Relaxed structures from a DFT study of As on Si's site next to interstitial Si in Si (Fd-3m)

They can include metastable forms and reference structures, such as a clean host or a free molecule. Learned potentials proposed many of the starting structures, and made any amorphous part.

A periodic cell (AsSi256, charge +1), relaxed in DD-r2SCAN (8.5% exact exchange):
257
Lattice="-10.8755 10.8755 10.8755 10.8755 -10.8755 10.8755 10.8755 10.8755 -10.8755" pbc="T T T"
Si 9.514 9.514 -9.515
Si 10.877 8.16 -8.157
Si 9.52 6.802 -6.797
Si 9.515 12.233 -6.803
Si 5.439 5.443 -5.436
Si 10.88 5.442 -5.438
Si 8.15 8.155 -5.448
Si 10.873 10.875 -5.445
Si 8.153 13.59 -5.445
Si 5.446 16.298 -5.429
Si 4.091 4.091 -4.06
Si 9.527 4.087 -4.073
Si 14.955 4.081 -4.076
Si 6.797 6.801 -4.077
Si 12.238 6.8 -4.081
Si 9.503 9.519 -4.095
Si 6.755 12.238 -4.12
Si 8.089 10.868 -2.785
Si 5.448 2.723 -2.701
Si 10.881 2.72 -2.716
Si 16.313 2.717 -2.719
Si 2.718 5.443 -2.709
Si 8.156 5.439 -2.719
Si 13.593 5.442 -2.717
Si 5.427 8.155 -2.725
Si 10.86 8.154 -2.737
Si 5.43 13.59 -2.722
Si 2.725 16.281 -2.684
Si 9.394 12.283 -1.48
Si 14.955 1.358 -1.36
Si 1.363 4.08 -1.353
Si 12.24 4.079 -1.36
Si 17.671 4.077 -1.362
Si 4.077 6.801 -1.354
Si 9.514 6.799 -1.361
Si 1.359 9.514 -1.361
Si 6.78 9.519 -1.372
Si 12.19 9.552 -1.392
Si 4.072 12.233 -1.36
Si 6.776 14.969 -1.368
Si 1.357 20.391 -1.351
Si 4.086 1.362 -1.349
Si 9.542 1.365 -1.333
Si 6.801 4.087 -1.348
Si 1.356 14.934 -1.338
Si 10.725 10.945 -0.149
Si -0.002 0 0.004
Si 5.443 0 0.008
Si 10.889 -0.002 0.014
Si 2.721 2.719 0.005
Si 8.159 2.72 0.007
Si 13.596 2.717 -0.001
Si 0.003 5.438 0.003
Si 5.437 5.442 0.005
Si 10.87 5.429 -0.005
Si 2.718 8.16 0.002
Si 8.138 8.154 -0.015
Si 13.537 8.189 0
Si 0.003 10.876 -0.001
Si 5.43 10.875 -0.002
Si 2.718 13.583 0.013
Si 8.126 13.61 -0.014
Si 0.002 16.314 0.004
Si 9.482 9.553 1.315
Si 4.081 -1.36 1.363
Si 9.518 -1.359 1.364
Si 1.367 1.352 1.361
Si 6.8 1.361 1.365
Si 12.239 1.361 1.364
Si 17.672 1.357 1.357
Si -1.339 4.059 1.357
Si 4.08 4.079 1.362
Si 9.515 4.079 1.366
Si 14.958 4.075 1.353
Si 1.362 6.798 1.36
Si 6.794 6.8 1.363
Si 12.234 6.774 1.359
Si -1.352 9.515 1.358
Si 4.076 9.517 1.362
Si 1.36 12.227 1.368
Si 6.783 12.244 1.352
Si -1.354 14.956 1.364
Si 4.074 14.955 1.362
Si 1.36 17.674 1.363
Si 5.437 -2.717 2.722
Si 10.874 -2.72 2.721
Si 2.725 -0.002 2.721
Si 8.157 -0.001 2.722
Si 13.589 -0.003 2.714
Si 19.03 -0.002 2.716
Si 0.012 2.707 2.719
Si 5.44 2.722 2.721
Si 10.874 2.717 2.721
Si 16.312 2.716 2.714
Si -2.685 5.406 2.726
Si 2.72 5.439 2.719
Si 8.158 5.442 2.718
Si 13.595 5.42 2.72
Si 0.005 8.159 2.718
Si 5.434 8.157 2.72
Si 10.875 8.189 2.662
Si -2.701 10.873 2.728
Si 2.72 10.874 2.725
Si 8.136 10.88 2.711
Si 0.004 13.594 2.722
Si 5.432 13.599 2.721
Si -2.71 16.319 2.719
Si 2.718 16.314 2.721
Si 4.079 -4.079 4.079
Si 14.953 -4.077 4.078
Si 1.361 -1.358 4.077
Si 6.797 -1.359 4.079
Si 12.232 -1.361 4.078
Si 17.666 -1.36 4.071
Si 4.08 1.362 4.078
Si 9.515 1.358 4.081
Si 14.938 1.362 4.063
Si 1.361 4.08 4.075
Si 6.799 4.081 4.08
Si 12.228 4.075 4.083
Si 17.675 4.07 4.073
Si -1.352 6.801 4.075
Si 4.078 6.797 4.08
Si 9.514 6.81 4.077
Si 14.958 6.767 4.084
Si -4.056 9.525 4.098
Si 1.362 9.516 4.082
Si 6.792 9.516 4.078
Si -1.35 12.238 4.087
Si 4.077 12.237 4.081
Si 9.499 12.235 4.07
Si -4.06 14.967 4.092
Si 1.361 14.955 4.081
Si 6.794 14.955 4.08
Si 12.169 9.389 4.249
Si 5.437 -5.436 5.441
Si 2.72 -2.718 5.435
Si 8.155 -2.719 5.438
Si 13.589 -2.721 5.435
Si 5.438 0.001 5.437
Si 10.873 -0.002 5.439
Si 16.286 -0.003 5.411
Si 2.721 2.723 5.433
Si 8.156 2.717 5.439
Si 13.589 2.716 5.437
Si 0.003 5.445 5.43
Si 5.44 5.44 5.438
Si 10.871 5.439 5.437
Si -2.704 8.156 5.449
Si 2.721 8.158 5.438
Si 8.154 8.16 5.436
Si 0.007 10.875 5.444
Si 5.436 10.877 5.439
Si -2.702 13.599 5.449
Si 2.72 13.597 5.441
Si 8.152 13.596 5.442
Si 13.625 8.072 5.53
Si -5.348 10.903 5.529
Si 9.515 -6.798 6.798
Si 6.798 -4.077 6.798
Si 12.236 -4.083 6.794
Si 4.077 -1.359 6.793
Si 9.515 -1.363 6.799
Si 14.946 -1.36 6.791
Si 1.351 1.368 6.784
Si 6.797 1.356 6.797
Si 12.232 1.357 6.798
Si -1.368 4.093 6.777
Si 4.079 4.079 6.795
Si 9.513 4.078 6.796
Si 14.948 4.07 6.801
Si -4.078 6.801 6.798
Si 1.361 6.8 6.793
Si 6.797 6.799 6.799
Si -6.778 9.525 6.821
Si -1.345 9.517 6.809
Si 4.079 9.516 6.798
Si 9.52 9.507 6.8
Si 1.364 12.237 6.801
Si 6.796 12.232 6.798
Si 12.225 6.743 6.854
Si -4.005 12.252 6.871
Si 2.71 0.005 8.138
Si -0.014 2.735 8.127
Si 2.719 5.443 8.146
Si 10.872 -8.148 8.168
Si 8.155 -5.437 8.158
Si 5.435 -2.716 8.155
Si 10.878 -2.722 8.154
Si 8.157 0 8.16
Si 13.591 -0.002 8.155
Si 5.441 2.72 8.153
Si 10.875 2.719 8.156
Si -2.722 5.441 8.155
Si 8.157 5.439 8.156
Si -5.427 8.156 8.173
Si 0.008 8.153 8.162
Si 5.437 8.157 8.156
Si 10.877 8.151 8.169
Si -8.149 10.873 8.175
Si -2.675 10.869 8.202
Si 2.721 10.875 8.158
Si 8.16 10.875 8.157
Si 9.515 -9.517 9.519
Si 4.077 -4.066 9.515
Si 9.522 -4.081 9.512
Si 6.799 -1.369 9.52
Si 4.069 1.36 9.5
Si 9.518 1.359 9.516
Si 1.348 4.089 9.495
Si 6.797 4.078 9.516
Si -6.802 6.801 9.524
Si -1.361 6.798 9.515
Si 4.076 6.797 9.513
Si 9.511 6.795 9.523
Si -4.068 9.517 9.531
Si 1.363 9.516 9.519
Si 6.798 9.512 9.516
Si 2.721 2.735 10.841
Si 8.155 -8.156 10.876
Si 5.436 -5.437 10.872
Si 8.168 -2.724 10.878
Si 5.461 0.042 10.867
Si 8.167 2.728 10.872
Si -5.447 5.445 10.88
Si -0.003 5.438 10.873
Si 5.434 5.437 10.871
Si -8.158 8.159 10.882
Si -2.715 8.153 10.884
Si 2.72 8.155 10.875
Si 8.153 8.153 10.879
Si 5.439 10.874 10.874
Si 1.188 1.461 12.065
Si 6.853 -4.133 12.225
Si 4.249 -1.487 12.17
Si 6.825 1.367 12.246
Si -1.381 4.089 12.224
Si 4.065 4.083 12.23
Si -4.084 6.801 12.237
Si 1.355 6.799 12.232
Si 6.793 6.793 12.237
Si 4.077 9.515 12.232
Si 1.735 -0.725 12.611
Si 5.53 -2.804 13.626
Si -0.036 2.735 13.598
Si 5.469 2.756 13.57
Si -2.73 5.443 13.595
Si 2.716 5.444 13.592
Si 5.434 8.154 13.59
As 3.423 -0.551 14.299
Si 1.353 4.083 14.941
Si -1.363 6.797 14.952
Si 4.231 1.507 15.108
Si -0.009 0.042 16.337
Si 2.694 2.756 16.345
Si -0.006 5.437 16.311
Si 1.369 1.367 17.702

A periodic cell (AsSi256, charge +3), relaxed in r2SCAN:
257
Lattice="-10.8885 10.8885 10.8885 10.8885 -10.8885 10.8885 10.8885 10.8885 -10.8885" pbc="T T T"
Si 9.525 9.529 -9.526
Si 10.888 8.17 -8.168
Si 8.165 10.888 -8.166
Si 9.531 6.813 -6.801
Si 6.804 9.531 -6.804
Si 9.525 12.248 -6.806
Si 6.804 14.96 -6.806
Si 10.888 5.447 -5.445
Si 16.327 5.446 -5.444
Si 8.162 8.168 -5.446
Si 13.605 8.165 -5.45
Si 10.885 10.886 -5.446
Si 8.165 13.604 -5.442
Si 5.451 16.316 -5.437
Si 4.089 4.096 -4.07
Si 9.535 4.095 -4.071
Si 14.972 4.083 -4.083
Si 6.806 6.81 -4.08
Si 12.249 6.807 -4.085
Si 4.081 9.528 -4.083
Si 9.522 9.53 -4.087
Si 6.8 12.248 -4.084
Si 4.078 14.965 -4.079
Si 5.434 2.726 -2.708
Si 10.888 2.721 -2.719
Si 16.327 2.722 -2.72
Si 8.16 5.446 -2.72
Si 13.602 5.438 -2.728
Si 2.714 5.45 -2.716
Si 5.438 8.167 -2.723
Si 10.875 8.159 -2.732
Si 2.722 10.89 -2.723
Si 8.158 10.884 -2.725
Si 5.443 13.607 -2.721
Si 2.725 16.334 -2.723
Si 9.531 1.365 -1.353
Si 14.97 1.36 -1.36
Si 20.41 1.358 -1.357
Si 1.36 4.082 -1.358
Si 6.806 4.086 -1.355
Si 12.249 4.081 -1.359
Si 17.695 4.078 -1.363
Si 4.083 6.805 -1.36
Si 9.522 6.806 -1.36
Si 14.978 6.793 -1.373
Si 1.365 9.521 -1.365
Si 6.798 9.528 -1.363
Si 12.233 9.534 -1.382
Si 4.08 12.248 -1.361
Si 9.512 12.257 -1.37
Si 1.364 14.973 -1.362
Si 6.798 14.968 -1.356
Si 4.078 17.69 -1.354
Si 1.356 20.413 -1.353
Si 4.081 1.362 -1.348
Si -0.003 0.002 0.003
Si 5.443 0.001 0.008
Si 10.888 -0.002 0.004
Si 16.33 0.001 0
Si 2.717 2.723 0.006
Si 8.162 2.72 0.003
Si 13.605 2.716 -0.001
Si 19.051 2.72 0.003
Si -0.001 5.442 0.002
Si 5.438 5.443 0.001
Si 10.875 5.434 -0.007
Si 16.323 5.43 -0.003
Si 13.554 8.121 -0.045
Si 2.723 8.166 0
Si 8.151 8.16 -0.005
Si 0.014 10.894 -0.004
Si 5.439 10.887 -0.001
Si 10.856 10.866 -0.018
Si 2.725 13.613 -0.002
Si 8.157 13.608 0.003
Si 5.443 16.332 0.004
Si 0.016 16.351 -0.008
Si 4.083 -1.359 1.365
Si 9.525 -1.36 1.363
Si 14.971 -1.357 1.363
Si 1.359 1.359 1.363
Si 6.804 1.362 1.365
Si 12.247 1.36 1.363
Si 17.693 1.358 1.361
Si -1.358 4.076 1.358
Si 4.081 4.083 1.362
Si 9.522 4.079 1.364
Si 14.97 4.071 1.36
Si 1.365 6.801 1.356
Si 6.798 6.803 1.362
Si 12.233 6.784 1.368
Si 4.083 9.526 1.36
Si 9.5 9.526 1.36
Si 1.37 12.249 1.362
Si 6.794 12.25 1.361
Si -1.331 15.003 1.374
Si 4.08 14.972 1.363
Si 1.367 17.702 1.365
Si 5.441 -2.722 2.723
Si 10.885 -2.719 2.725
Si 16.332 -2.715 2.724
Si 2.72 0 2.723
Si 8.165 0 2.723
Si 13.608 0 2.723
Si -0.001 2.718 2.725
Si 5.441 2.722 2.722
Si 10.885 2.719 2.72
Si 16.332 2.715 2.721
Si -2.718 5.428 2.729
Si 2.722 5.443 2.724
Si 8.158 5.441 2.718
Si 13.605 5.427 2.716
Si 10.856 8.148 2.701
Si 0.014 8.162 2.728
Si 5.439 8.165 2.722
Si -2.648 10.889 2.723
Si 2.728 10.889 2.723
Si 8.148 10.888 2.723
Si 0.014 13.615 2.717
Si 5.439 13.612 2.724
Si -2.718 16.349 2.716
Si 2.722 16.334 2.721
Si 4.081 -4.083 4.083
Si 9.522 -4.079 4.081
Si 14.97 -4.071 4.085
Si 1.359 -1.359 4.082
Si 6.804 -1.362 4.081
Si 12.247 -1.36 4.082
Si 4.082 1.359 4.08
Si 9.525 1.36 4.082
Si 14.971 1.358 4.082
Si 1.367 4.075 4.08
Si 6.8 4.082 4.083
Si 12.244 4.076 4.086
Si -1.331 6.775 4.071
Si 4.08 6.805 4.082
Si 9.512 6.796 4.091
Si 14.949 6.775 4.106
Si 1.37 9.528 4.083
Si 6.794 9.526 4.085
Si 12.162 9.471 4.14
Si -1.341 12.28 4.114
Si 4.083 12.251 4.085
Si 9.5 12.251 4.085
Si -4.065 14.999 4.104
Si 1.365 14.976 4.09
Si 6.798 14.974 4.083
Si -4.011 9.437 4.174
Si 16.323 -5.43 5.448
Si 8.162 -2.72 5.443
Si 13.605 -2.716 5.446
Si 5.443 -0.001 5.437
Si 10.888 0.002 5.441
Si 16.33 -0.001 5.445
Si 2.725 2.717 5.442
Si 8.165 2.723 5.438
Si 13.614 2.72 5.44
Si 5.443 5.445 5.441
Si 10.884 5.44 5.44
Si 2.725 8.164 5.447
Si 8.157 8.169 5.442
Si 0.014 10.883 5.449
Si 5.439 10.889 5.446
Si 2.723 13.611 5.445
Si 10.875 -5.434 5.452
Si 0.016 5.426 5.454
Si -2.625 8.083 5.529
Si 13.605 8.154 5.457
Si -5.438 10.874 5.512
Si 10.856 10.911 5.463
Si -2.72 13.626 5.46
Si 8.151 13.617 5.451
Si 9.522 -6.806 6.805
Si 6.806 -4.086 6.801
Si 12.249 -4.081 6.804
Si 4.081 -1.362 6.794
Si 9.531 -1.365 6.798
Si 1.356 1.364 6.799
Si 6.804 1.36 6.794
Si 12.255 1.357 6.797
Si -1.365 4.078 6.804
Si 4.078 4.087 6.799
Si 9.524 4.081 6.801
Si -4.094 6.782 6.829
Si 1.364 6.804 6.807
Si 6.798 6.809 6.802
Si 12.232 6.796 6.815
Si -6.828 9.505 6.836
Si -1.331 9.541 6.837
Si 4.08 9.529 6.806
Si 9.512 9.52 6.815
Si 6.798 12.249 6.808
Si -4.065 12.27 6.833
Si 1.365 12.256 6.81
Si 10.905 2.731 8.149
Si 10.875 -8.159 8.177
Si 8.16 -5.446 8.165
Si 5.434 -2.726 8.153
Si 10.888 -2.721 8.164
Si 2.716 -0.007 8.15
Si 8.171 0.006 8.15
Si -0.004 2.718 8.163
Si 5.451 2.729 8.151
Si -2.715 5.43 8.181
Si 2.725 5.443 8.168
Si 8.174 5.458 8.153
Si -5.438 8.16 8.183
Si 0.016 8.158 8.185
Si 5.443 8.17 8.166
Si 10.884 8.171 8.171
Si -8.172 10.896 8.184
Si -2.718 10.883 8.183
Si 2.722 10.887 8.168
Si 8.158 10.893 8.17
Si 9.535 -4.095 9.516
Si 6.824 -1.381 9.501
Si 9.558 1.348 9.497
Si 4.061 1.383 9.498
Si 1.343 4.092 9.519
Si 6.795 4.107 9.504
Si -1.365 6.808 9.533
Si 4.078 6.812 9.524
Si 9.524 6.81 9.53
Si -4.085 9.529 9.539
Si 1.367 9.531 9.536
Si 6.8 9.529 9.529
Si 5.451 0.014 10.822
Si 8.263 2.806 10.805
Si 8.169 -2.737 10.874
Si 2.717 2.734 10.877
Si -0.004 5.448 10.893
Si 5.451 5.461 10.883
Si -8.163 8.171 10.892
Si -2.723 8.165 10.896
Si 2.725 8.169 10.894
Si 8.165 8.173 10.888
Si 6.824 -4.11 12.23
Si 4.08 -1.416 12.195
Si 9.547 -1.391 12.22
Si 1.273 1.418 12.193
Si 6.877 1.452 12.159
Si -1.377 4.092 12.243
Si 4.061 4.113 12.228
Si 1.356 6.813 12.247
Si -4.088 6.806 12.251
Si 6.804 6.817 12.251
Si 5.45 -2.789 13.625
As 2.632 0 13.611
Si 5.627 0 13.611
Si -0.033 2.74 13.633
Si 5.45 2.789 13.597
Si -2.73 5.448 13.616
Si 2.716 5.461 13.618
Si 4.08 1.416 15.027
Si 1.345 4.105 14.966
Si 2.666 2.767 16.378
Si 1.345 1.355 17.716

A periodic cell (AsSi256, charge +1), relaxed in r2SCAN:
257
Lattice="-10.8885 10.8885 10.8885 10.8885 -10.8885 10.8885 10.8885 10.8885 -10.8885" pbc="T T T"
Si 9.525 9.526 -9.527
Si 10.89 8.17 -8.167
Si 9.532 6.81 -6.805
Si 9.526 12.247 -6.811
Si 8.159 8.165 -5.454
Si 10.885 10.888 -5.451
Si 8.163 13.606 -5.451
Si 5.445 5.45 -5.443
Si 10.893 5.448 -5.445
Si 5.452 16.318 -5.436
Si 4.096 4.097 -4.064
Si 9.538 4.092 -4.078
Si 14.973 4.085 -4.081
Si 6.805 6.809 -4.082
Si 12.252 6.808 -4.086
Si 9.514 9.53 -4.1
Si 6.764 12.252 -4.124
Si 8.101 10.881 -2.787
Si 5.455 2.727 -2.704
Si 10.894 2.723 -2.719
Si 16.332 2.721 -2.722
Si 8.165 5.445 -2.722
Si 13.609 5.448 -2.721
Si 2.722 5.45 -2.712
Si 5.433 8.165 -2.728
Si 10.872 8.164 -2.741
Si 5.436 13.606 -2.725
Si 2.728 16.302 -2.688
Si 9.409 12.296 -1.479
Si 4.091 1.364 -1.35
Si 14.973 1.359 -1.361
Si 1.365 4.085 -1.354
Si 12.255 4.083 -1.362
Si 17.691 4.082 -1.364
Si 4.082 6.81 -1.356
Si 9.525 6.807 -1.363
Si 1.361 9.526 -1.363
Si 6.788 9.53 -1.374
Si 12.204 9.563 -1.396
Si 4.077 12.247 -1.362
Si 6.785 14.986 -1.369
Si 1.359 20.415 -1.353
Si 9.553 1.367 -1.334
Si 6.81 4.092 -1.35
Si 1.358 14.953 -1.341
Si 10.742 10.955 -0.146
Si -0.002 0 0.003
Si 5.449 0 0.008
Si 10.902 -0.002 0.014
Si 2.724 2.722 0.005
Si 8.169 2.723 0.007
Si 13.612 2.72 -0.001
Si 0.003 5.445 0.003
Si 5.443 5.448 0.005
Si 10.882 5.435 -0.006
Si 2.721 8.17 0.003
Si 8.147 8.164 -0.016
Si 13.552 8.198 -0.001
Si 0.002 10.889 -0.001
Si 5.436 10.888 -0.002
Si 2.722 13.599 0.012
Si 8.137 13.626 -0.013
Si 0.002 16.334 0.004
Si 9.492 9.563 1.316
Si 4.086 -1.361 1.364
Si 9.53 -1.361 1.365
Si 1.368 1.354 1.362
Si 6.808 1.363 1.366
Si 12.253 1.363 1.366
Si 17.693 1.359 1.358
Si -1.342 4.064 1.358
Si 4.085 4.084 1.364
Si 9.526 4.083 1.367
Si 14.975 4.08 1.355
Si 1.364 6.806 1.362
Si 6.801 6.808 1.365
Si 12.248 6.781 1.36
Si -1.354 9.527 1.36
Si 4.081 9.529 1.364
Si 1.361 12.242 1.369
Si 6.791 12.258 1.354
Si -1.355 14.974 1.366
Si 4.079 14.973 1.363
Si 1.361 17.695 1.364
Si 5.443 -2.721 2.725
Si 10.887 -2.724 2.724
Si 2.728 -0.002 2.724
Si 8.167 -0.001 2.725
Si 13.605 -0.003 2.718
Si 19.052 -0.001 2.719
Si 0.012 2.711 2.722
Si 5.447 2.725 2.724
Si 10.887 2.72 2.724
Si 16.332 2.719 2.718
Si -2.689 5.413 2.729
Si 2.723 5.445 2.722
Si 8.167 5.448 2.721
Si 13.611 5.426 2.723
Si 0.005 8.169 2.722
Si 5.441 8.167 2.724
Si 10.887 8.199 2.664
Si -2.705 10.886 2.731
Si 2.723 10.887 2.729
Si 8.146 10.893 2.714
Si 0.004 13.611 2.725
Si 5.438 13.615 2.725
Si -2.713 16.339 2.722
Si 2.721 16.334 2.724
Si 4.084 -4.083 4.083
Si 14.971 -4.082 4.083
Si 1.363 -1.36 4.082
Si 6.805 -1.361 4.084
Si 12.246 -1.362 4.083
Si 17.687 -1.361 4.076
Si 4.085 1.363 4.083
Si 9.526 1.359 4.085
Si 14.956 1.363 4.069
Si 1.362 4.085 4.08
Si 6.807 4.086 4.085
Si 12.243 4.08 4.088
Si 17.696 4.076 4.078
Si -1.354 6.808 4.08
Si 4.083 6.805 4.084
Si 9.525 6.817 4.083
Si 14.976 6.776 4.088
Si -4.06 9.536 4.103
Si 1.363 9.527 4.087
Si 6.799 9.528 4.083
Si -1.351 12.252 4.092
Si 4.082 12.252 4.086
Si 9.51 12.251 4.075
Si -4.065 14.985 4.097
Si 1.363 14.973 4.085
Si 6.802 14.973 4.085
Si 12.181 9.403 4.251
Si 5.443 -5.442 5.447
Si 2.723 -2.721 5.442
Si 8.165 -2.722 5.444
Si 13.606 -2.724 5.442
Si 5.444 0.001 5.443
Si 10.886 -0.001 5.446
Si 16.306 -0.003 5.418
Si 2.724 2.726 5.439
Si 8.165 2.721 5.445
Si 13.605 2.719 5.444
Si 5.446 5.446 5.444
Si 10.884 5.445 5.443
Si 0.003 5.451 5.436
Si 2.724 8.167 5.444
Si 8.163 8.17 5.443
Si 5.442 10.89 5.445
Si 2.723 13.613 5.447
Si 8.161 13.613 5.448
Si 13.64 8.084 5.535
Si -2.707 8.165 5.456
Si -5.354 10.916 5.535
Si 0.007 10.888 5.45
Si -2.705 13.615 5.455
Si 9.526 -6.806 6.806
Si 6.806 -4.082 6.806
Si 12.25 -4.088 6.802
Si 4.082 -1.361 6.8
Si 9.526 -1.365 6.807
Si 14.963 -1.361 6.799
Si 1.353 1.37 6.792
Si 6.805 1.358 6.805
Si 12.246 1.359 6.806
Si -1.37 4.098 6.786
Si 4.084 4.084 6.802
Si 9.524 4.082 6.804
Si 14.966 4.076 6.808
Si -4.083 6.809 6.806
Si 1.362 6.808 6.801
Si 6.805 6.807 6.807
Si -6.786 9.536 6.829
Si -1.347 9.528 6.817
Si 4.083 9.527 6.806
Si 9.53 9.518 6.809
Si 6.804 12.246 6.806
Si 1.366 12.251 6.809
Si 12.239 6.752 6.861
Si -4.01 12.268 6.88
Si 2.713 0.005 8.147
Si -0.014 2.738 8.137
Si 10.884 -8.158 8.177
Si 8.165 -5.443 8.167
Si 5.442 -2.719 8.164
Si 10.891 -2.725 8.163
Si 8.166 0 8.17
Si 13.607 -0.001 8.165
Si 5.448 2.724 8.162
Si 10.888 2.723 8.165
Si -2.725 5.447 8.165
Si 2.722 5.448 8.157
Si 8.166 5.445 8.166
Si -5.434 8.165 8.183
Si 0.008 8.163 8.172
Si 5.443 8.166 8.166
Si 10.889 8.161 8.179
Si -8.158 10.886 8.184
Si -2.678 10.882 8.211
Si 2.724 10.888 8.168
Si 8.169 10.888 8.167
Si 9.526 -9.528 9.53
Si 4.082 -4.071 9.525
Si 9.534 -4.086 9.523
Si 6.808 -1.371 9.531
Si 4.074 1.362 9.511
Si 9.529 1.361 9.527
Si 1.35 4.092 9.508
Si 6.805 4.083 9.527
Si -6.81 6.808 9.535
Si -1.363 6.806 9.527
Si 4.08 6.805 9.524
Si 9.522 6.803 9.534
Si -4.073 9.528 9.542
Si 1.365 9.528 9.531
Si 6.806 9.524 9.527
Si 8.164 -8.166 10.889
Si 5.442 -5.443 10.885
Si 8.178 -2.727 10.89
Si 5.467 0.042 10.879
Si 2.725 2.736 10.856
Si 8.176 2.731 10.885
Si -0.003 5.444 10.886
Si 5.441 5.443 10.884
Si -5.453 5.451 10.892
Si -8.168 8.169 10.894
Si -2.718 8.163 10.897
Si 2.723 8.165 10.888
Si 8.162 8.163 10.892
Si 5.445 10.887 10.887
Si 1.196 1.456 12.086
Si 6.86 -4.136 12.239
Si 4.25 -1.486 12.182
Si -1.381 4.092 12.239
Si 4.07 4.088 12.244
Si 1.357 6.807 12.246
Si 4.082 9.526 12.247
Si 6.833 1.369 12.26
Si -4.088 6.808 12.252
Si 6.801 6.801 12.251
Si 1.741 -0.736 12.63
Si 5.534 -2.804 13.641
Si -0.034 2.736 13.614
Si 5.476 2.76 13.587
Si -2.733 5.448 13.611
Si 2.719 5.45 13.608
Si 5.441 8.164 13.606
As 3.438 -0.558 14.328
Si 1.355 4.088 14.959
Si -1.365 6.805 14.97
Si 4.237 1.513 15.126
Si -0.006 5.443 16.33
Si -0.011 0.042 16.356
Si 2.697 2.76 16.365
Si 1.371 1.369 17.722
